Relaxed structures: Cr3Rh on amorphous SiO2

The learned potential PET-MAD made the oxide and the electrode by melting and quenching. DFT then relaxed the atoms toward forces of 0.1 eV/Å.

A periodic stack of oxide and electrode (Cr74O68Rh24Si34), relaxed in r2SCAN:
200
Lattice="10.5 0 0 0 10.5 0 0 0 26.8276" pbc="T T T"
O 1.331 1.848 0.029
Si 0.613 6.157 0.053
Si 0.376 3.164 0.273
O 4.525 8.14 0.535
O 7.001 9.993 0.607
O 0.827 4.661 0.673
O 0.834 9.81 0.742
Si 5.414 5.149 1.085
O 6.72 6.185 1.21
O 0.332 7.24 1.218
O 9.863 2.726 1.465
O 4.051 5.869 1.598
Si 0.993 8.592 1.841
Si 3.988 7.493 1.917
O 6.099 4.122 2.192
O 2.529 8.152 2.186
Si 7.426 10.003 2.168
O 8.922 0.12 2.26
O 8.821 4.875 2.42
Si 7.27 5.267 2.473
O 7.433 8.528 2.842
Si 9.559 3.504 2.85
O 6.343 0.382 3.009
O 4.956 7.775 3.194
O 0.242 9.075 3.208
Si 9.961 10.486 3.517
O 0.691 1.082 3.611
O 0.453 3.685 3.685
O 8.557 2.689 3.815
O 6.972 6.076 3.811
Si 6.478 7.62 3.804
O 4.335 1.457 4.387
Si 5.755 0.68 4.473
Si 0.854 2.385 4.587
O 8.994 0.274 4.814
Si 8.582 1.88 5.255
O 2.296 2.633 5.287
O 6.83 1.576 5.364
O 6.719 7.942 5.352
O 5.341 9.957 5.419
Si 3.632 1.819 5.809
O 10.249 2.165 5.765
O 8.132 2.97 6.52
Si 6.036 8.906 6.491
O 4.794 2.699 6.579
O 3.14 0.696 6.885
Si 6.482 2.671 7.044
O 7.299 9.806 7.162
Rh 2.064 3.655 7.491
Rh 0.097 1.545 7.902
Rh 6.285 4.946 7.91
Rh 4.749 7.616 7.936
Rh 0.453 5.747 8.024
Cr 3.081 5.675 8.078
Cr 3.802 9.971 8.194
Rh 8.411 6.302 8.305
Cr 8.761 3.48 8.389
Cr 8.221 8.676 8.358
Rh 2.147 8.04 8.609
Cr 4.382 3.2 8.692
Cr 6.988 0.41 8.763
Cr 2.499 1.471 8.764
Cr 0.37 3.655 9.194
Cr 6.784 2.678 9.432
Cr 8.856 1.276 9.502
Cr 4.572 5.346 9.542
Cr 6.538 7.575 9.459
Rh 10.22 7.777 9.65
Cr 0.276 10.147 9.726
Rh 4.893 0.806 9.918
Cr 1.901 5.971 9.982
Cr 2.505 10.108 10.01
Cr 2.714 3.612 10.065
Cr 7.295 4.953 10.168
Cr 9.654 5.383 10.193
Cr 8.279 9.516 10.307
Cr 4.065 7.688 10.355
Cr 0.8 1.703 10.571
Rh 8.994 3.184 11.111
Cr 5.989 9.034 11.223
Cr 5.051 3.45 11.254
Cr 1.914 8.138 11.275
Cr 7.107 1.172 11.38
Cr 2.953 1.698 11.416
Cr 5.892 6.135 11.528
Rh 8.174 7.165 11.483
Cr 3.309 5.492 11.648
Rh 0.886 4.136 11.847
Cr 9.506 0.726 11.934
Cr 10.064 8.941 11.856
Cr 3.812 9.866 11.947
Cr 0.282 6.558 12.016
Cr 6.889 3.449 12.304
Cr 1.464 10.351 12.351
Cr 5.198 1.298 12.613
Cr 4.342 7.478 12.636
Cr 7.687 9.502 12.752
Cr 3.143 3.335 12.904
Cr 9.198 5.235 13.102
Cr 1.046 1.838 13.349
Cr 5.066 5.036 13.44
Cr 9.199 2.731 13.604
Rh 2.316 5.979 13.702
Cr 9.055 7.79 13.72
Cr 0.816 8.239 13.741
Rh 5.436 9.617 13.822
Rh 6.566 7.168 13.864
Cr 2.995 8.814 13.938
Cr 9.642 10.311 14.049
Cr 3.423 1.055 14.109
Cr 7.488 1.136 14.066
Cr 0.857 3.875 14.34
Cr 5.393 2.798 14.402
Rh 7.337 4.587 14.509
Cr 0.108 6.203 14.715
Cr 1.222 10.376 14.914
Cr 3.508 3.962 15.132
Cr 4.2 6.565 15.162
Cr 7.515 9.114 15.387
Cr 9.889 1.785 15.502
Cr 8.507 6.522 15.639
Cr 5.74 0.574 15.702
Cr 7.591 2.569 15.819
Cr 1.955 7.922 15.896
Rh 1.723 2.239 15.988
Cr 10.049 8.657 16.004
Cr 9.591 4.28 16.055
Cr 4.782 8.548 16.12
Cr 3.163 10.378 16.106
Cr 1.93 5.239 16.286
Cr 6.341 6.603 16.411
Cr 8.482 0.208 16.483
Cr 4.377 2.044 16.627
Rh 5.545 4.379 16.645
Cr 0.654 10.408 16.965
Cr 3.675 6.2 17.247
Rh 0.145 6.577 17.227
Cr 8.056 4.705 17.251
Cr 3.163 3.706 17.454
Rh 8.194 7.837 17.593
Cr 6.697 9.839 17.602
Rh 6.54 1.867 17.76
Cr 4.628 10.277 17.839
Rh 2.854 8.538 17.961
Rh 2.647 1.082 18.277
Rh 5.513 7.84 18.31
O 8.552 4.536 19.283
O 0.529 2.999 19.732
O 0.476 5.772 19.687
Si 10.146 4.359 19.88
O 1.745 0.6 20.716
O 1.768 8.211 20.761
Si 7.984 4.767 20.895
Si 1.204 6.639 20.93
Si 0.805 1.964 20.996
O 8.887 8.762 21.1
O 9.836 1.207 21.189
O 7.899 6.343 21.233
O 6.674 3.968 21.363
O 9.46 4.242 21.402
O 2.336 5.561 21.404
Si 1.662 9.665 21.587
Si 9.335 10.223 21.748
O 10.477 6.794 21.956
Si 8.958 7.36 21.963
O 1.608 2.982 22.065
O 4.151 3.714 22.263
Si 2.616 4.278 22.4
O 0.244 9.725 22.402
O 7.964 0.018 22.525
Si 5.725 3.448 22.61
O 2.71 9.816 22.811
O 6.09 1.878 22.908
O 8.618 7.404 23.539
Si 7.364 1.091 23.552
O 8.585 2.123 23.867
O 6.132 4.256 23.933
O 2.441 5.018 23.865
O 1.863 7.74 24.037
Si 2.263 9.319 24.309
Si 2.612 6.427 24.682
O 4.168 6.843 24.923
O 7.095 0.323 24.952
O 1.156 10.277 25.026
Si 8.641 7.017 25.123
O 6.036 8.567 25.327
O 3.537 9.367 25.291
Si 8.914 2.356 25.437
Si 6.707 4.468 25.427
O 7.53 5.859 25.369
O 10.132 3.385 25.665
O 10.005 6.364 25.714
Si 4.554 8.197 25.757
O 8.475 8.481 25.839
Si 7.207 9.504 25.914
O 7.581 3.178 25.957
O 9.523 0.941 26.095
O 2.051 6.37 26.186
Si 0.588 0.434 26.415
O 5.405 4.572 26.41

A periodic stack of oxide and electrode (Cr74O68Rh24Si34), relaxed in r2SCAN:
200
Lattice="10.5 0 0 0 10.5 0 0 0 25.1247" pbc="T T T"
O 5.504 3.755 0.024
Si 6.068 5.202 0.479
Si 3.34 6.312 0.511
O 8.551 3.08 0.554
O 2.535 4.914 0.765
O 4.909 9.918 0.806
O 7.505 10.038 0.945
Si 3.653 0.459 1.012
O 4.846 6.085 0.999
Si 10.335 7.391 1.116
O 0.523 3.13 1.273
O 0.227 5.83 1.293
O 8.728 7.422 1.253
O 2.781 7.527 1.383
O 2.325 10.12 1.375
Si 1.199 4.585 1.616
O 7.224 5.234 1.611
Si 9.533 2.635 1.762
O 9.368 1.027 2.114
O 3.873 1.547 2.205
O 0.553 8.357 2.227
Si 2.134 8.749 2.195
Si 7.901 0.274 2.342
Si 7.903 6.519 2.322
O 6.988 1.571 2.673
O 6.683 7.417 2.885
O 9.159 3.539 3.053
O 1.495 4.49 3.207
O 5.349 3.409 3.498
O 8.937 6.197 3.505
O 2.919 9.032 3.608
O 7.613 9.757 3.6
Si 4.185 2.222 3.652
Si 6.486 2.309 4.021
O 3.197 6.539 4.013
Si 6.871 8.383 4.162
O 2.833 2.607 4.449
O 5.244 1.352 4.622
Si 1.623 3.679 4.598
Si 3.748 8.002 4.573
Si 9.18 3.518 4.674
O 5.303 8.46 4.733
O 0.481 6.848 4.885
O 7.749 2.723 4.973
O 0.208 2.937 4.988
Si 9.299 6.544 5.1
Si 2.017 6.441 5.201
O 7.923 7.693 5.215
O 9.169 4.896 5.577
O 2.011 4.863 5.682
O 2.873 7.69 5.999
Rh 9.456 7.946 7.075
Rh 10.05 1.269 7.894
Cr 4.247 1.981 7.878
Cr 9.928 4.361 7.926
Rh 6.982 10.494 7.95
Rh 2.04 5.261 8.283
Cr 8.118 6.266 8.36
Rh 3.07 8.189 8.388
Cr 8.32 3.296 8.479
Cr 0.655 8.902 8.54
Rh 2.229 0.53 8.562
Cr 1.532 2.909 8.801
Cr 4.543 10.038 8.855
Cr 4.018 3.407 8.972
Rh 6.329 4.521 9.095
Cr 8.576 9.028 9.096
Cr 10.315 6.815 9.195
Cr 6.068 1.853 9.466
Cr 6.264 7.251 9.463
Cr 8.221 1.114 9.722
Rh 4.143 5.986 9.748
Cr 10.394 0.072 9.929
Cr 10.096 2.771 9.935
Cr 8.849 5.111 10.098
Cr 6.366 9.786 10.242
Cr 0.899 4.792 10.28
Cr 1.902 7.027 10.251
Cr 4.25 0.945 10.512
Cr 2.166 9.51 10.495
Cr 8.224 7.478 10.625
Cr 4.278 8.53 10.844
Rh 1.59 1.419 10.973
Cr 10.482 8.455 11.048
Cr 7.72 3.309 11.125
Rh 2.779 3.66 11.223
Cr 5.159 3.56 11.266
Cr 6.309 5.738 11.282
Cr 8.269 9.964 11.437
Cr 6.667 1.506 11.868
Cr 10.351 6.249 11.901
Cr 9.44 1.47 11.975
Cr 10.113 3.708 12.055
Cr 6.413 7.92 12.102
Cr 4.191 5.956 12.176
Cr 2.258 7.782 12.411
Cr 0.486 10.109 12.627
Cr 2.99 10.218 12.583
Cr 5.507 10.168 12.575
Rh 8.235 5.38 12.677
Cr 4.138 1.804 12.825
Cr 1.711 5.235 12.909
Rh 8.793 8.271 13.127
Cr 1.589 2.388 13.156
Cr 5.997 3.806 13.336
Cr 4.448 8.247 13.411
Cr 8.233 0.134 13.738
Cr 8.181 2.878 13.748
Cr 3.625 4.263 13.715
Cr 0.637 7.497 13.83
Rh 6.206 6.488 14.017
Cr 6.289 1.249 14.248
Cr 10.196 1.772 14.24
Cr 10.314 4.541 14.267
Cr 3.227 6.45 14.611
Cr 2.062 0.822 14.662
Cr 9.074 6.547 14.837
Cr 6.631 9.098 14.835
Cr 2.367 8.577 14.855
Rh 10.471 9.785 14.94
Rh 4.273 10.256 14.95
Cr 7.718 4.774 15.13
Rh 4.329 2.5 15.195
Cr 1.62 3.357 15.286
Cr 1.195 5.899 15.559
Cr 8.255 0.823 15.83
Rh 5.137 4.965 15.835
Cr 8.534 8.562 15.911
Cr 4.882 7.897 15.991
Cr 6.769 2.758 16.052
Rh 9.369 3.245 16.314
Cr 0.396 1.408 16.489
Cr 7.017 6.923 16.508
Cr 5.795 0.589 16.617
Cr 0.342 7.896 16.613
Cr 2.862 4.409 16.693
Cr 9.533 5.902 16.806
Rh 1.954 9.806 16.91
Cr 2.92 1.594 16.964
Cr 2.748 7.185 17.148
Cr 7.098 9.598 17.362
Rh 7.329 4.723 17.528
Rh 9.702 9.998 17.533
Rh 4.841 3.048 17.707
Cr 4.458 6.084 17.849
Rh 4.296 9.536 17.835
Cr 1.582 2.679 17.888
Rh 1.28 5.588 18.065
Cr 5.962 7.631 18.294
O 6.812 0.42 19.168
O 8.96 1.827 19.694
O 5.495 6.42 19.662
Si 5.605 9.784 19.725
O 1.32 2.091 19.868
Si 7.481 1.439 20.256
O 4.005 2.587 20.289
O 0.828 5.853 20.431
O 6.589 2.779 20.483
Si 10.282 2.083 20.558
O 6.717 8.839 20.762
Si 2.584 2.287 20.979
O 5.121 0.005 21.197
Si 5.21 3.167 21.245
O 10.12 3.567 21.221
Si 5.724 6.169 21.242
Si 0.831 4.589 21.546
O 5.002 4.735 21.481
O 10.424 0.875 21.596
O 2.553 7.477 21.642
O 7.571 0.657 21.698
O 2.139 3.663 21.719
O 7.27 5.928 21.731
Si 1.062 6.926 21.703
O 2.696 1.077 22.005
Si 6.48 9.944 21.973
O 0.082 8.139 22.077
O 5.029 7.3 22.205
O 4.995 2.518 22.725
O 0.845 5.669 22.767
Si 3.612 7.743 22.84
Si 10.264 0.679 23.19
Si 7.873 5.981 23.241
O 7.355 3.037 23.347
O 3.43 9.309 23.271
Si 2.719 0.268 23.405
O 8.476 7.453 23.421
Si 9.769 8.376 23.481
O 9.289 9.93 23.532
O 6.37 9.596 23.568
O 9.845 2.154 23.711
O 9.001 4.846 23.651
O 1.159 0.164 23.804
Si 5.935 2.679 24.027
Si 8.755 3.293 24.09
O 3.291 6.771 24.086
O 6.641 5.876 24.26
O 3.397 1.087 24.646
O 6.153 1.338 24.837
O 0.186 7.959 24.753
Si 6.253 10.266 25.063

A periodic stack of oxide and electrode (Cr74O68Rh24Si34), relaxed in r2SCAN:
200
Lattice="10.5 0 0 0 10.5 0 0 0 26.9217" pbc="T T T"
O 6.917 7.349 0.143
O 5.513 5.122 0.289
Si 3.556 8.152 0.387
Si 5.374 3.566 0.699
O 7.233 9.919 0.812
O 6.877 2.993 0.869
O 9.529 3.622 0.976
Si 0.385 4.534 0.975
Si 5.947 6.473 1.078
O 1.729 3.662 1.231
O 2.874 9.34 1.234
O 4.61 7.361 1.337
Si 8.244 2.978 1.742
O 2.752 1.4 2.021
O 4.375 3.48 1.973
O 8.552 1.417 2.06
O 0.194 5.661 2.125
Si 2.837 3 2.207
Si 7.924 10.428 2.177
O 6.764 6.093 2.419
O 9.102 9.361 2.444
Si 2.57 10.353 2.441
O 1.052 10.137 2.915
O 7.9 3.779 3.105
O 6.879 10.414 3.419
Si 10.323 9.295 3.493
Si 7.472 5.261 3.631
Si 10.444 6.192 3.637
O 2.503 3.48 3.705
O 0.231 7.775 3.734
O 3.572 10.047 3.675
O 8.892 5.944 4.068
O 0.075 2.061 4.537
O 1.075 5.533 4.588
O 6.39 5.139 4.814
Si 6.66 0.411 4.945
Si 2.315 4.548 4.909
O 9.807 10.008 4.869
O 5.189 1.121 5.025
Si 3.79 0.262 5.105
O 3.71 5.261 5.231
Si 9.561 1.031 5.338
O 7.972 1.326 5.361
O 2.471 1.122 5.462
O 5.25 7.386 5.515
Si 1.226 2.1 5.753
Si 5.195 5.764 5.751
O 6.576 9.683 6.026
O 1.756 3.572 6.115
O 3.954 9.59 6.229
Si 5.34 8.577 6.63
O 0.01 1.349 6.728
O 5.4 5.369 7.276
Cr 6.685 10.172 8.119
Cr 0.718 0.177 8.346
Cr 3.866 9.911 8.264
Rh 8.929 9.129 8.394
Rh 9.985 6.415 8.621
Cr 10.048 2.285 8.847
Rh 2.334 2.431 8.899
Rh 2.491 5.16 8.993
Cr 5.595 6.067 8.983
Cr 5.576 8.415 8.958
Cr 1.04 8.58 8.981
Cr 4.73 1.264 9.074
Cr 7.538 1.107 9.403
Cr 7.431 6.874 9.496
Cr 0.341 4.234 9.607
Cr 7.543 4.142 9.681
Rh 3.251 7.909 9.843
Rh 4.591 3.693 9.879
Cr 2.448 0.067 9.974
Cr 10.172 0.177 10.13
Cr 9.508 7.941 10.38
Cr 7.552 9.33 10.533
Cr 5.399 10.299 10.452
Cr 1.161 6.336 10.599
Cr 9.041 2.704 10.669
Cr 9.019 5.394 10.767
Cr 3.974 5.799 10.806
Cr 1.007 2.283 10.908
Cr 6.324 2.363 10.878
Cr 3.373 1.778 11.237
Cr 1.153 8.773 11.197
Cr 6.413 5.268 11.508
Rh 5.461 7.764 11.467
Cr 7.751 0.822 11.812
Cr 2.309 4.565 11.821
Cr 7.973 7.37 11.963
Cr 3.41 9.477 11.952
Cr 10.475 4.292 12.227
Cr 1.305 0.382 12.259
Cr 10.39 7.019 12.367
Cr 2.694 7.253 12.448
Rh 9.55 9.609 12.425
Cr 4.806 3.531 12.513
Cr 7.693 3.641 12.46
Rh 5.199 0.709 12.653
Rh 9.687 1.94 13.081
Cr 1.983 2.495 13.172
Cr 4.455 6.029 13.221
Rh 6.936 9.296 13.264
Cr 8.694 5.443 13.509
Cr 6.558 6.938 13.793
Cr 4.557 8.661 13.809
Cr 7.018 1.761 13.895
Rh 1.145 8.745 13.899
Rh 0.922 5.926 14.102
Rh 3.075 0.254 14.242
Cr 6.015 4.414 14.193
Cr 3.092 4.562 14.207
Cr 4.299 2.335 14.354
Rh 9.019 7.836 14.505
Cr 8.639 10.493 14.52
Cr 0.443 3.579 14.579
Cr 0.647 0.643 14.652
Cr 2.898 7.207 15.036
Cr 5.637 0.199 15.073
Rh 8.29 3.509 15.102
Cr 7.442 6.041 15.705
Cr 5.036 6.494 15.749
Cr 2.073 2.495 15.753
Cr 9.789 5.506 15.907
Cr 6.76 8.68 15.949
Cr 9.925 1.806 16.01
Cr 5.999 2.448 16.08
Cr 4.287 9.113 16.074
Cr 4.16 3.947 16.187
Cr 0.692 7.513 16.199
Cr 1.921 9.8 16.233
Rh 7.748 0.832 16.535
Cr 2.067 5.217 16.483
Rh 9.915 9.664 16.469
Cr 3.794 1.212 16.693
Cr 6.507 4.45 17.043
Cr 8.751 7.552 17.061
Cr 2.896 7.568 17.206
Cr 1.158 1.132 17.329
Rh 0.161 3.674 17.388
Cr 8.226 3.104 17.587
Cr 5.557 0.167 17.652
Cr 0.603 6.332 17.849
Cr 6.45 6.756 17.928
Cr 7.472 9.264 17.908
Rh 2.709 3.252 18.039
Rh 4.201 5.627 18.011
Cr 5.165 2.802 18.066
Cr 5.267 8.248 18.071
Rh 8.633 5.423 18.181
Rh 3.24 9.928 18.338
Rh 7.035 1.592 18.98
O 0.454 7.221 19.693
O 1.132 1.934 20.376
O 1.962 9.7 20.638
O 0.636 4.729 20.756
Si 0.869 8.449 20.768
Si 0.06 6.206 21.019
O 9.944 9.174 21.052
Si 0.442 3.182 21.222
Si 1.763 0.727 21.321
O 9.379 2.849 21.311
O 9.038 6.186 21.579
O 6.788 2.618 21.846
O 0.967 7.268 21.942
O 3.033 1.471 22.031
O 8.467 0.468 22.115
Si 8.294 2.049 22.184
O 3.812 6.795 22.171
O 6.641 7.283 22.302
Si 9.774 10.074 22.385
O 0.647 0.44 22.482
O 3.538 4.188 22.634
O 1.148 3.15 22.696
Si 7.902 6.344 22.745
Si 2.713 2.814 22.952
Si 5.156 7.351 22.965
O 7.219 4.942 23.111
Si 6.856 3.41 23.315
Si 3.564 5.647 23.359
O 4.887 8.857 23.484
O 8.234 2.604 23.738
O 9.633 9.278 23.748
O 4.939 6.176 24.131
O 8.606 6.913 24.085
O 5.602 3.131 24.247
O 2.354 5.696 24.437
O 3.066 2.428 24.475
O 4.913 0.622 24.825
Si 9.578 8.025 24.751
Si 5.178 9.546 24.915
Si 4.564 2.167 25.029
O 0.545 7.445 24.999
O 6.729 9.292 25.268
Si 1.516 6.355 25.671
O 4.277 8.858 26.053
O 9.019 8.553 26.177
O 0.619 5.251 26.457
O 4.621 2.626 26.553
Si 7.479 8.78 26.602
O 2.472 7.093 26.748

A periodic stack of oxide and electrode (Cr74O68Rh24Si34), relaxed in r2SCAN:
200
Lattice="10.5 0 0 0 10.5 0 0 0 27.5331" pbc="T T T"
O 5.052 1.506 0.176
O 8.171 8.505 0.997
Si 9.562 7.676 1.08
Si 6.655 8.983 1.211
O 3.086 0.255 1.286
O 0.071 8.783 1.647
Si 5.644 1.404 1.669
O 6.462 0.017 1.821
O 9.766 6.385 2.073
O 6.256 2.844 2.216
O 6.115 7.858 2.215
O 0.973 0.475 2.514
O 1.912 6.199 2.611
O 4.019 4.494 2.66
Si 2.577 0.806 2.779
O 4.343 1.699 2.764
Si 0.013 9.782 2.894
Si 4.93 3.248 3.139
Si 0.389 5.796 3.099
O 0.342 4.18 3.219
O 9.038 10.368 3.341
Si 3.256 5.751 3.409
O 2.122 2.249 3.53
O 4.337 6.903 3.704
Si 5.845 7.48 3.729
O 3.107 10.18 3.862
Si 0.764 2.914 4.153
O 0.549 8.995 4.218
O 9.88 2.096 4.387
O 6.88 6.422 4.436
O 0.096 6.358 4.594
O 6.03 8.835 4.608
Si 8.938 0.81 4.681
O 5.231 3.469 4.69
O 2.713 5.363 4.867
O 7.382 1.204 5.043
Si 3.38 10.191 5.457
O 4.522 0.889 5.577
O 1.254 3.349 5.654
Si 0.466 9.488 5.752
O 9.669 10.465 5.892
Si 7.172 6.247 6.049
Si 6.084 1.087 6.055
O 1.875 10.224 6.136
Si 2.195 4.556 6.153
Si 10.356 6.503 6.175
Si 5.731 8.82 6.218
O 4.101 8.918 6.211
Si 5.213 3.801 6.289
O 8.768 6.142 6.374
O 6.312 4.961 6.527
O 0.151 8.094 6.626
O 3.658 4.056 6.765
O 6.477 7.522 6.805
O 5.972 2.476 6.93
O 1.063 5.572 6.924
O 6.376 10.187 6.857
Cr 0.002 8.527 8.759
Rh 5.405 0.088 9.034
Cr 6.771 3.314 9.08
Rh 4.258 5.287 9.125
Cr 0.877 5.525 9.164
Rh 2.152 2.169 9.586
Rh 8.986 4.56 9.562
Rh 8.101 9.714 9.62
Cr 9.553 7.346 9.849
Cr 1.617 10.112 9.789
Rh 6.676 6.949 9.89
Cr 3.76 9.095 9.888
Cr 4.44 2.917 10.081
Cr 1.549 7.435 10.178
Cr 9.334 1.434 10.291
Cr 6.146 4.559 10.539
Cr 2.364 4.856 10.454
Cr 6.241 1.496 10.746
Cr 0.243 3.218 10.824
Cr 4.051 6.97 10.763
Cr 5.935 9.128 10.918
Cr 3.804 0.588 11.073
Cr 10.235 9.732 11.073
Cr 8.01 2.955 11.262
Cr 8.282 5.658 11.463
Cr 1.197 1.153 11.658
Rh 0.192 5.75 11.671
Rh 8.173 8.127 11.754
Cr 2.085 9.259 11.814
Cr 7.74 0.158 11.941
Cr 2.785 2.823 11.892
Cr 6.068 6.769 12.302
Cr 5.234 2.85 12.388
Cr 4.323 8.823 12.434
Cr 4.076 4.946 12.521
Cr 2.601 6.67 12.459
Cr 0.27 8.012 12.544
Cr 9.632 1.455 12.578
Cr 5.527 0.305 12.834
Cr 6.952 4.748 12.884
Cr 9.575 3.857 13.065
Cr 1.576 4.273 13.057
Cr 7.254 2.224 13.339
Cr 3.053 0.575 13.503
Cr 6.556 8.673 13.659
Cr 8.866 6.638 13.819
Rh 9.036 9.475 13.787
Cr 0.718 10.261 13.762
Cr 2.354 8.416 14.113
Rh 4.646 7.135 14.229
Rh 1.065 2.119 14.263
Rh 3.408 3.188 14.284
Cr 0.797 6.123 14.326
Cr 5.109 1.672 14.712
Cr 5.567 4.309 14.739
Cr 6.95 0.046 14.81
Cr 7.972 4.17 14.862
Cr 4.332 9.755 14.929
Rh 9.07 1.602 14.98
Cr 3.069 5.622 15.056
Cr 6.952 6.405 15.108
Cr 0.194 7.985 15.345
Cr 10.236 4.268 15.356
Cr 8.18 8.297 15.761
Cr 1.933 10.108 15.763
Cr 6.799 2.283 15.941
Cr 1.855 4.032 15.994
Cr 2.905 7.688 16.203
Cr 5.738 8.509 16.204
Cr 3.062 1.517 16.282
Rh 10.113 10.245 16.433
Cr 4.901 6.011 16.548
Cr 0.609 2.096 16.699
Cr 4.671 3.481 16.697
Cr 8.948 5.91 16.761
Cr 5.291 0.498 16.881
Cr 8.723 3.214 16.92
Cr 0.97 6.253 16.903
Cr 6.893 4.66 17.082
Rh 7.642 10.48 17.196
Cr 3.738 9.663 17.53
Cr 6.83 7.301 17.677
Cr 9.055 8.277 17.68
Cr 2.836 5.511 17.772
Rh 0.118 4.19 18.023
Rh 1.21 8.556 17.973
Cr 1.536 0.538 18.229
Rh 2.524 3.2 18.233
Rh 6.607 2.379 18.346
Rh 4.365 7.53 18.349
Rh 9.282 1.557 18.431
Rh 4.088 1.342 18.663
Cr 6.405 9.284 18.689
Rh 5.098 4.733 18.764
Rh 10.154 6.572 19.014
Cr 8.407 4.232 19.154
Cr 7.667 5.835 19.246
Cr 0.943 1.628 19.519
Si 0.628 8.877 20.205
O 7.217 9.5 20.319
O 0.491 0.018 20.868
O 9.66 8.352 20.964
O 7.271 7.001 21.09
O 1.857 8.384 21.229
Si 8.067 8.516 21.239
O 4.595 7.781 21.562
O 5.355 5.23 21.706
O 2.813 5.934 21.658
Si 5.853 6.774 21.901
Si 2.988 7.532 21.94
O 1.08 2.106 22.076
O 3.345 3.452 22.273
Si 0.599 0.57 22.375
Si 3.893 4.958 22.378
O 7.831 8.902 22.821
Si 1.964 3.084 23.024
O 9.806 0.439 23.399
O 1.137 4.415 23.473
O 6.24 6.986 23.467
O 1.56 10.276 23.458
O 2.845 7.7 23.567
O 4.036 5.406 23.951
Si 7.053 8.246 24.077
O 2.32 2.297 24.385
Si 0.313 10.27 24.55
Si 3.319 6.659 24.718
O 5.971 9.217 24.819
O 10.11 6.035 24.874
Si 0.869 5.01 24.972
O 10.474 8.801 25.108
O 8.108 7.728 25.195
O 2.086 5.949 25.508
Si 9.658 7.451 25.542
O 0.525 0.885 25.725
Si 1.484 2.215 25.767
O 4.195 7.506 25.793
O 0.72 3.663 25.923
Si 4.933 8.934 26.041
O 3.842 10.132 26.285
O 2.572 1.956 26.925
O 9.898 7.215 27.121
Si 3.6 0.802 27.39
O 5.815 8.87 27.393
